Relaxed surfaces of ZnBe2S3 (Fdd2)

Miller indices refer to the conventional cell with roughly a = 7.2 Å, b = 21.5 Å, c = 10.1 Å. A slab's termination, or an adsorbate's site, needn't be the most stable one. Unless it was free, the lattice is the bulk crystal's, which may come from another functional.

A (010) slab with H added as an adsorbate (8 Be, 1 H, 12 S and 4 Zn atoms, net moment 1 μB), relaxed in RPBE with the first 16 atoms held:
25
Lattice="6.2429 0 0 -2.0338 5.9023 0 0 0 23.0387" pbc="T T F"
S 3.005 2.128 5.744
S -0.954 5.313 5.672
Be 2.892 0.156 6.2
Zn 5.016 3.109 6.156
S 2.244 5.081 7.382
Be -1.966 5.865 7.447
Be 2.156 2.897 7.517
S 0.143 2.108 7.727
S -1.04 5.036 9.211
Zn 1.15 5.871 9.345
S 3.195 2.33 9.352
Be -0.963 2.922 9.399
Be 2.159 2.922 11.14
S 0.074 2.33 11.186
Zn -1.971 5.871 11.194
S 2.081 5.036 11.328
S 3.258 2.112 12.818
Be -0.966 2.875 13.026
S -0.859 5.065 13.137
Be 1.173 5.871 13.095
Zn 1.892 3.109 14.414
Be 6.078 0.109 14.543
S -0.125 2.139 14.795
S 2.146 5.317 14.867
H -1.167 5.289 15.393

A (010) slab with H added as an adsorbate (8 Be, 1 H, 12 S and 4 Zn atoms, net moment 1 μB), relaxed in RPBE with the first 16 atoms held:
25
Lattice="6.2429 0 0 -2.0338 5.9023 0 0 0 23.0387" pbc="T T F"
S 3.005 2.128 5.744
S -0.954 5.313 5.672
Be 2.892 0.156 6.2
Zn 5.016 3.109 6.156
S 2.244 5.081 7.382
Be -1.966 5.865 7.447
Be 2.156 2.897 7.517
S 0.143 2.108 7.727
S -1.04 5.036 9.211
Zn 1.15 5.871 9.345
S 3.195 2.33 9.352
Be -0.963 2.922 9.399
Be 2.159 2.922 11.14
S 0.074 2.33 11.186
Zn -1.971 5.871 11.194
S 2.081 5.036 11.328
S 3.271 2.107 12.802
Be -0.956 2.914 13.009
Be 1.156 5.859 13.072
S -0.879 5.094 13.16
Be 6.027 0.2 14.344
Zn 2.076 3.026 14.647
S -0.067 2.172 14.767
S 2.174 5.37 14.873
H 3.332 2.9 15.723

A (010) slab with H added as an adsorbate (8 Be, 1 H, 12 S and 4 Zn atoms, net moment 1 μB), relaxed in RPBE with the first 16 atoms held:
25
Lattice="6.2429 0 0 -2.0338 5.9023 0 0 0 23.0387" pbc="T T F"
S 3.005 2.128 5.744
S -0.954 5.313 5.672
Be 2.892 0.156 6.2
Zn 5.016 3.109 6.156
S 2.244 5.081 7.382
Be -1.966 5.865 7.447
Be 2.156 2.897 7.517
S 0.143 2.108 7.727
S -1.04 5.036 9.211
Zn 1.15 5.871 9.345
S 3.195 2.33 9.352
Be -0.963 2.922 9.399
Be 2.159 2.922 11.14
S 0.074 2.33 11.186
Zn -1.971 5.871 11.194
S 2.081 5.036 11.328
S 3.259 2.107 12.816
Be -0.967 2.902 12.989
Be 1.145 5.854 13.077
S -0.892 5.078 13.16
Be 5.973 0.125 14.343
Zn 2.028 2.98 14.646
S -0.189 2.103 14.806
S 2.135 5.264 14.843
H 2.261 1.844 15.811

A (010) slab with H added as an adsorbate (8 Be, 1 H, 12 S and 4 Zn atoms, net moment 1 μB), relaxed in RPBE with the first 16 atoms held:
25
Lattice="6.2429 0 0 -2.0338 5.9023 0 0 0 23.0387" pbc="T T F"
S 3.005 2.128 5.744
S -0.954 5.313 5.672
Be 2.892 0.156 6.2
Zn 5.016 3.109 6.156
S 2.244 5.081 7.382
Be -1.966 5.865 7.447
Be 2.156 2.897 7.517
S 0.143 2.108 7.727
S -1.04 5.036 9.211
Zn 1.15 5.871 9.345
S 3.195 2.33 9.352
Be -0.963 2.922 9.399
Be 2.159 2.922 11.14
S 0.074 2.33 11.186
Zn -1.971 5.871 11.194
S 2.081 5.036 11.328
S 3.233 2.123 12.836
Be 5.214 2.912 12.905
Be 1.183 5.873 13.091
S -0.882 5.072 13.159
Be 5.962 0.091 14.31
S 0.037 2.104 14.625
S 2.145 5.363 14.892
Zn 2.59 3.034 15.099
H 5.281 2.32 15.538

A (010) slab with H added as an adsorbate (8 Be, 1 H, 12 S and 4 Zn atoms, net moment 0.3 μB), relaxed in RPBE with the first 16 atoms held:
25
Lattice="6.2429 0 0 -2.0338 5.9023 0 0 0 23.0387" pbc="T T F"
S 3.005 2.128 5.744
S -0.954 5.313 5.672
Be 2.892 0.156 6.2
Zn 5.016 3.109 6.156
S 2.244 5.081 7.382
Be -1.966 5.865 7.447
Be 2.156 2.897 7.517
S 0.143 2.108 7.727
S -1.04 5.036 9.211
Zn 1.15 5.871 9.345
S 3.195 2.33 9.352
Be -0.963 2.922 9.399
Be 2.159 2.922 11.14
S 0.074 2.33 11.186
Zn -1.971 5.871 11.194
S 2.081 5.036 11.328
S 3.238 2.11 12.838
Be 5.283 2.474 13.036
Be 3.252 0.029 13.116
H -1.172 3.944 13.177
S -0.849 5.531 13.211
Zn 1.902 3.17 14.427
Be 6.008 0.355 14.471
S 2.193 5.378 14.894
S -0.137 2.28 14.964

A (010) slab (8 Be, 12 S and 4 Zn atoms), relaxed in RPBE with the first 16 atoms held:
24
Lattice="6.2429 0 0 -2.0338 5.9023 0 0 0 23.0387" pbc="T T F"
S 3.005 2.128 5.744
S -0.954 5.313 5.672
Be 2.892 0.156 6.2
Zn 5.016 3.109 6.156
S 2.244 5.081 7.382
Be -1.966 5.865 7.447
Be 2.156 2.897 7.517
S 0.143 2.108 7.727
S -1.04 5.036 9.211
Zn 1.15 5.871 9.345
S 3.195 2.33 9.352
Be -0.963 2.922 9.399
Be 2.159 2.922 11.14
S 0.074 2.33 11.186
Zn -1.971 5.871 11.194
S 2.081 5.036 11.328
S 3.263 2.106 12.812
Be -0.967 2.894 13.021
Be 1.155 5.863 13.092
S -0.878 5.079 13.156
Be 6.013 0.153 14.336
Zn 1.894 3.105 14.387
S -0.118 2.125 14.794
S 2.167 5.311 14.865
